Relaxed surfaces of C9Ta2Zr4Mo6In2Mg4 (C2/m)

Miller indices refer to the conventional cell with roughly a = 5.5 Å, b = 9.5 Å, c = 15.1 Å, beta = 83.1°. A slab's termination, or an adsorbate's site, needn't be the most stable one. Unless it was free, the lattice is the bulk crystal's, which may come from another functional.

A (001) slab (9 C, 2 In, 4 Mg, 6 Mo, 2 Ta and 4 Zr atoms), relaxed in r2SCAN:
27
Lattice="5.4539 0 0 -2.7269 4.7279 0 0 0 27.3768" pbc="T T F"
In 0.027 0 7.491
Mg 2.755 1.576 7.512
Mg 0.029 3.152 7.512
Mo 3.672 0 9.835
Mo 0.932 1.565 9.833
Mo -1.795 3.162 9.833
C 1.804 0 10.945
C -0.862 1.541 10.936
C 1.865 3.186 10.936
Ta 0.024 0 12.326
Zr 2.757 1.58 12.314
Zr 0.03 3.148 12.314
C 3.662 0 13.688
C 0.935 1.507 13.688
C -1.792 3.221 13.688
Ta 1.846 0 15.05
Zr -0.887 1.58 15.063
Zr 1.84 3.148 15.063
C 0.066 0 16.432
C 2.732 1.541 16.44
C 0.005 3.186 16.44
Mo 3.652 0 17.542
Mo 0.938 1.565 17.543
Mo -1.789 3.162 17.543
In 1.843 0 19.885
Mg -0.886 1.576 19.865
Mg 1.841 3.152 19.865

A (001) slab with C added as an adsorbate (10 C, 2 In, 4 Mg, 6 Mo, 2 Ta and 4 Zr atoms), relaxed in r2SCAN with the first 21 atoms held:
28
Lattice="5.4539 0 0 -2.7269 4.7279 0 0 0 27.3768" pbc="T T F"
In 0.027 0 6.241
Mg 2.755 1.576 6.262
Mg 0.029 3.152 6.262
Mo 3.672 0 8.585
Mo 0.932 1.565 8.583
Mo -1.795 3.162 8.583
C 1.804 0 9.695
C -0.862 1.541 9.686
C 1.865 3.186 9.686
Ta 0.024 0 11.076
Zr 2.757 1.58 11.064
Zr 0.03 3.148 11.064
C 3.662 0 12.438
C 0.935 1.507 12.438
C -1.792 3.221 12.438
Ta 1.846 0 13.8
Zr -0.887 1.58 13.813
Zr 1.84 3.148 13.813
C 0.066 0 15.182
C 2.732 1.541 15.19
C 0.005 3.186 15.19
Mo 3.664 0.008 16.229
Mo -1.796 3.157 16.23
Mo 0.934 1.569 16.502
C 0.911 1.649 18.389
Mg 4.283 1.64 18.672
Mg 1.947 3.446 18.676
In -0.727 4.469 18.682

A (001) slab with O added as an adsorbate (9 C, 2 In, 4 Mg, 6 Mo, 1 O, 2 Ta and 4 Zr atoms), relaxed in r2SCAN with the first 21 atoms held:
28
Lattice="5.4539 0 0 -2.7269 4.7279 0 0 0 27.3768" pbc="T T F"
In 0.027 0 6.241
Mg 2.755 1.576 6.262
Mg 0.029 3.152 6.262
Mo 3.672 0 8.585
Mo 0.932 1.565 8.583
Mo -1.795 3.162 8.583
C 1.804 0 9.695
C -0.862 1.541 9.686
C 1.865 3.186 9.686
Ta 0.024 0 11.076
Zr 2.757 1.58 11.064
Zr 0.03 3.148 11.064
C 3.662 0 12.438
C 0.935 1.507 12.438
C -1.792 3.221 12.438
Ta 1.846 0 13.8
Zr -0.887 1.58 13.813
Zr 1.84 3.148 13.813
C 0.066 0 15.182
C 2.732 1.541 15.19
C 0.005 3.186 15.19
Mo 0.939 1.563 16.337
Mo -1.792 3.155 16.281
Mo 0.932 4.727 16.279
Mg 4.474 1.524 18.608
O 0.922 1.598 18.624
Mg 1.935 3.21 18.608
In -0.726 4.456 18.662

A (001) slab (9 C, 2 In, 4 Mg, 6 Mo, 2 Ta and 4 Zr atoms), relaxed in HSE06+D4 with the first 21 atoms held:
27
Lattice="5.4539 0 0 -2.7269 4.7279 0 0 0 27.3768" pbc="T T F"
In 0.027 0 6.241
Mg 2.755 1.576 6.262
Mg 0.029 3.152 6.262
Mo 3.672 0 8.585
Mo 0.932 1.565 8.583
Mo -1.795 3.162 8.583
C 1.804 0 9.695
C -0.862 1.541 9.686
C 1.865 3.186 9.686
Ta 0.024 0 11.076
Zr 2.757 1.58 11.064
Zr 0.03 3.148 11.064
C 3.662 0 12.438
C 0.935 1.507 12.438
C -1.792 3.221 12.438
Ta 1.846 0 13.8
Zr -0.887 1.58 13.813
Zr 1.84 3.148 13.813
C 0.066 0 15.182
C 2.732 1.541 15.19
C 0.005 3.186 15.19
Mo 3.65 0 16.269
Mo 0.939 1.564 16.27
Mo -1.788 3.164 16.27
In 1.841 0 18.565
Mg -0.885 1.578 18.552
Mg 1.842 3.15 18.552

A (001) slab with C added as an adsorbate (10 C, 2 In, 4 Mg, 6 Mo, 2 Ta and 4 Zr atoms), relaxed in HSE06+D4 with the first 21 atoms held:
28
Lattice="5.4539 0 0 -2.7269 4.7279 0 0 0 27.3768" pbc="T T F"
In 0.027 0 6.241
Mg 2.755 1.576 6.262
Mg 0.029 3.152 6.262
Mo 3.672 0 8.585
Mo 0.932 1.565 8.583
Mo -1.795 3.162 8.583
C 1.804 0 9.695
C -0.862 1.541 9.686
C 1.865 3.186 9.686
Ta 0.024 0 11.076
Zr 2.757 1.58 11.064
Zr 0.03 3.148 11.064
C 3.662 0 12.438
C 0.935 1.507 12.438
C -1.792 3.221 12.438
Ta 1.846 0 13.8
Zr -0.887 1.58 13.813
Zr 1.84 3.148 13.813
C 0.066 0 15.182
C 2.732 1.541 15.19
C 0.005 3.186 15.19
Mo 3.68 0.015 16.195
Mo -1.807 3.146 16.195
Mo 0.921 1.581 16.465
C 0.912 1.654 18.33
Mg 4.285 1.637 18.602
Mg 1.951 3.444 18.605
In -0.729 4.472 18.574
